Relaxed structures: P4/mmm FeNi(100) on I41md NbAs(001)

4 cells of FeNi(100) on 3 of NbAs(001), with [010] along [1-10]; the film is strained by +3.6% and −2.2% in the plane and −0.8% along its normal. The learned potential PET-MAD placed the film on the substrate, for up to three pairs of terminations. DFT then relaxed up to 6 Å on each side of the interface, with the rest of the substrate held and the rest of the film rigid, and the same atoms of each slab alone.

The interface (12 As, 20 Fe, 12 Nb and 20 Ni atoms), relaxed in r2SCAN+rVV10:
64
Lattice="3.4535 3.4535 0 -6.9071 3.4535 0 0 0 35.84" pbc="T T F"
As -1.729 1.72 6.575
As -5.183 5.173 6.575
As -1.729 5.173 6.575
Nb -3.453 3.447 7.499
Nb 0 3.447 7.499
Nb -3.453 6.901 7.499
As 0.001 1.72 9.498
As -3.453 5.173 9.498
As 0.001 5.173 9.498
Nb -5.179 3.448 10.471
Nb -1.725 3.448 10.471
Nb 1.728 3.448 10.471
As -3.452 3.449 12.437
As 0.001 3.457 12.43
As -3.453 6.893 12.43
Nb -1.72 1.741 13.386
Nb -5.185 5.155 13.387
Nb -1.725 5.176 13.439
As 1.73 3.447 15.302
As -5.137 3.418 15.433
As -1.773 3.483 15.431
Nb -0.002 1.725 16.142
Nb 0.085 5.092 16.428
Nb -3.537 5.258 16.445
Ni -0.898 0.786 18.148
Ni 0.939 2.606 18.15
Ni -3.429 3.425 18.241
Ni -1.707 5.146 18.194
Fe -1.255 2.975 19.22
Fe -5.61 3.868 19.21
Fe 0.455 4.713 19.329
Fe -3.867 5.585 19.332
Ni -0.839 0.834 20.571
Ni 0.879 2.555 20.572
Ni -3.433 3.421 20.607
Ni -1.706 5.148 20.584
Fe -1.278 2.992 21.795
Fe -5.588 3.85 21.793
Fe 0.455 4.713 21.814
Fe -3.868 5.582 21.815
Ni -0.842 0.831 23.041
Ni 0.883 2.556 23.042
Ni -1.707 5.148 23.047
Ni -3.434 3.421 23.054
Fe -1.275 2.989 24.28
Fe -5.592 3.853 24.28
Fe 0.452 4.716 24.28
Fe -3.865 5.579 24.28
Ni -0.843 0.831 25.52
Ni 0.884 2.557 25.52
Ni -3.433 3.421 25.52
Ni -1.706 5.148 25.52
Fe -1.275 2.989 26.76
Fe -5.592 3.853 26.76
Fe 0.452 4.716 26.76
Fe -3.865 5.579 26.76
Ni -0.843 0.831 27.999
Ni 0.884 2.557 27.999
Ni -3.433 3.421 27.999
Ni -1.706 5.148 27.999
Fe -1.275 2.989 29.239
Fe -5.592 3.853 29.239
Fe 0.452 4.716 29.239
Fe -3.865 5.579 29.239

The strained slab of P4/mmm FeNi(100) alone (20 Fe and 20 Ni atoms), relaxed in r2SCAN+rVV10:
40
Lattice="3.4535 3.4535 0 -6.9071 3.4535 0 0 0 25.6" pbc="T T F"
Ni -0.843 0.832 7.311
Ni 0.884 2.558 7.311
Ni -3.433 3.422 7.311
Ni -1.706 5.148 7.311
Fe -1.275 2.99 8.416
Fe -5.592 3.853 8.416
Fe 0.452 4.717 8.416
Fe -3.865 5.58 8.416
Ni -0.843 0.831 9.706
Ni 0.884 2.558 9.706
Ni -3.433 3.421 9.706
Ni -1.707 5.148 9.706
Fe -1.275 2.99 10.955
Fe -5.592 3.853 10.955
Fe 0.452 4.716 10.955
Fe -3.865 5.58 10.955
Ni -0.843 0.831 12.182
Ni 0.884 2.558 12.182
Ni -3.433 3.421 12.182
Ni -1.706 5.148 12.182
Fe -1.275 2.99 13.42
Fe -5.591 3.853 13.42
Fe 0.452 4.716 13.42
Fe -3.865 5.58 13.42
Ni -0.843 0.831 14.659
Ni 0.884 2.558 14.659
Ni -3.433 3.421 14.659
Ni -1.706 5.148 14.659
Fe -1.275 2.99 15.899
Fe -5.591 3.853 15.899
Fe 0.452 4.716 15.899
Fe -3.865 5.58 15.899
Ni -0.843 0.831 17.139
Ni 0.884 2.558 17.139
Ni -3.433 3.421 17.139
Ni -1.706 5.148 17.139
Fe -1.275 2.99 18.378
Fe -5.591 3.853 18.378
Fe 0.452 4.716 18.378
Fe -3.865 5.58 18.378

The interface (12 As, 20 Fe, 12 Nb and 20 Ni atoms), relaxed in r2SCAN+rVV10:
64
Lattice="3.4535 3.4535 0 -6.9071 3.4535 0 0 0 35.84" pbc="T T F"
As -1.729 1.72 6.575
As -5.183 5.173 6.575
As -1.729 5.173 6.575
Nb -3.453 3.447 7.5
Nb 0 3.447 7.5
Nb -3.453 6.901 7.5
As 0.001 1.72 9.499
As -3.453 5.173 9.499
As 0.001 5.173 9.499
Nb -5.179 3.448 10.472
Nb -1.725 3.448 10.472
Nb 1.728 3.448 10.472
As -3.455 3.447 12.424
As 0.004 3.45 12.423
As -3.452 6.902 12.43
Nb -1.727 1.736 13.396
Nb -5.179 5.175 13.376
Nb -1.723 5.161 13.396
As -5.119 3.414 15.365
As -1.726 3.45 15.4
As 1.665 3.483 15.365
Nb 0.033 1.658 16.179
Nb -3.488 5.239 16.18
Nb 0.002 5.177 16.441
Fe -1.296 1.284 18.264
Fe 0.44 3.008 18.274
Fe -3.919 3.858 18.265
Fe -2.178 5.578 18.273
Ni 0.837 0.854 19.349
Ni -4.312 6.011 19.349
Ni -1.738 3.432 19.373
Ni -0.01 5.16 19.361
Fe -1.314 1.272 20.669
Fe 0.42 3.003 20.678
Fe -3.895 3.863 20.673
Fe -2.16 5.594 20.673
Ni -1.737 3.433 21.874
Ni -6.054 4.297 21.861
Ni -0.01 5.16 21.87
Ni -4.327 6.024 21.861
Fe -1.304 1.275 23.112
Fe 0.423 3.003 23.112
Fe -3.896 3.865 23.11
Fe -2.169 5.593 23.113
Ni -1.736 3.434 24.329
Ni -6.053 4.298 24.329
Ni -0.009 5.161 24.329
Ni -4.326 6.024 24.329
Fe -1.304 1.276 25.568
Fe 0.422 3.002 25.568
Fe -3.895 3.866 25.568
Fe -2.168 5.593 25.568
Ni -1.736 3.434 26.808
Ni -6.053 4.298 26.808
Ni -0.009 5.161 26.808
Ni -4.326 6.024 26.808
Fe -1.304 1.276 28.047
Fe 0.422 3.002 28.047
Fe -3.895 3.866 28.047
Fe -2.168 5.593 28.047
Ni -1.736 3.434 29.287
Ni -6.053 4.298 29.287
Ni -0.009 5.161 29.287
Ni -4.326 6.024 29.287

The strained slab of P4/mmm FeNi(100) alone (20 Fe and 20 Ni atoms), relaxed in r2SCAN+rVV10:
40
Lattice="3.4535 3.4535 0 -6.9071 3.4535 0 0 0 25.6" pbc="T T F"
Fe -1.298 1.277 7.382
Fe 0.429 3.004 7.382
Fe -3.888 3.867 7.382
Fe -2.161 5.594 7.382
Ni -1.73 3.435 8.448
Ni -6.047 4.299 8.448
Ni -0.003 5.162 8.448
Ni -4.32 6.026 8.449
Fe -1.299 1.277 9.734
Fe 0.428 3.003 9.734
Fe -3.889 3.867 9.734
Fe -2.162 5.593 9.734
Ni -1.732 3.434 10.96
Ni -6.049 4.298 10.96
Ni -0.005 5.161 10.96
Ni -4.322 6.025 10.96
Fe -1.301 1.275 12.208
Fe 0.425 3.002 12.208
Fe -3.892 3.865 12.208
Fe -2.165 5.592 12.208
Ni -1.734 3.433 13.42
Ni -6.051 4.296 13.42
Ni -0.008 5.16 13.42
Ni -4.324 6.023 13.42
Fe -1.303 1.275 14.659
Fe 0.424 3.001 14.659
Fe -3.893 3.865 14.659
Fe -2.166 5.591 14.659
Ni -1.734 3.433 15.899
Ni -6.051 4.296 15.899
Ni -0.008 5.16 15.899
Ni -4.324 6.023 15.899
Fe -1.303 1.275 17.139
Fe 0.424 3.001 17.139
Fe -3.893 3.865 17.139
Fe -2.166 5.591 17.139
Ni -1.734 3.433 18.378
Ni -6.051 4.296 18.378
Ni -0.008 5.16 18.378
Ni -4.324 6.023 18.378
